Triclinic Na4Al4As3P from first principles

This crystal was modelled from NaInP (C2/m; itself a constructed crystal) by replacing 75% of the P by As in an ordered pattern, then replacing In by Al.

Structure relaxed by r2SCAN in our DFT code. Also run on that structure: the hybrid HSE06 (VASP). Relaxed separately: PBEsol (our DFT code) and the machine-learned potential PET-OMAD-S.

Computing times, on virtual CPUs of a shared AMD EPYC server
Method | k-points | One run
r2SCAN (our DFT code) | 5×4×4 | 1.7 min on 1 CPU
r2SCAN (VASP) | 5×4×4 | not given
PBEsol (our DFT code) | 5×4×4 | 79 s on 1 CPU
sX-LDA (VASP) | 3×2×2 | not given
HSE06 (VASP) | 3×2×2 | not given
PET-OMAD-S | n/a | under 1 s on 1 CPU
One run is the wall time to compute the 12-atom cell from scratch, at fixed geometry with those k-points, plus any analysis of its bands, orbitals and charges, which differs between methods.

The formation energy's elemental references include orthorhombic P.

Triclinic, P1 (No. 1), with a = 5.267 Å, b = 7.685 Å, c = 8.192 Å, α = 62.3°, β = 71.7°, γ = 72.7°
Na (0.013, 0.889, 0.340), (0.518, 0.394, 0.343), (0.988, 0.107, 0.658), (0.483, 0.615, 0.648)
As (0.880, 0.704, 0.767), (0.388, 0.208, 0.765), (0.119, 0.292, 0.238)
P (0.615, 0.797, 0.226)
Al (0.545, 0.158, 0.052), (0.033, 0.667, 0.052), (0.457, 0.836, 0.956), (0.962, 0.333, 0.954)

Property | Method and value
Band gap (eV) | r2SCAN gives 0.64, HSE06 gives 0.91, PBEsol gives 0.34
Formation energy (eV/atom) | r2SCAN gives −0.575, PBEsol gives −0.421, PET-OMAD-S gives −0.425
Volume per atom (Å³) | r2SCAN gives 22.85, PBEsol gives 22.71, PET-OMAD-S gives 22.68
Bulk modulus (GPa) | PET-OMAD-S gives 36
Harmonic-mean electron mass (m_e) | r2SCAN gives 0.348, PBEsol gives 0.318
Harmonic-mean hole mass (m_e) | r2SCAN gives 0.63, PBEsol gives 0.61

In r2SCAN the gap is indirect.

At 0 K, PET-OMAD-S finds no imaginary vibration in a supercell of 24 atoms.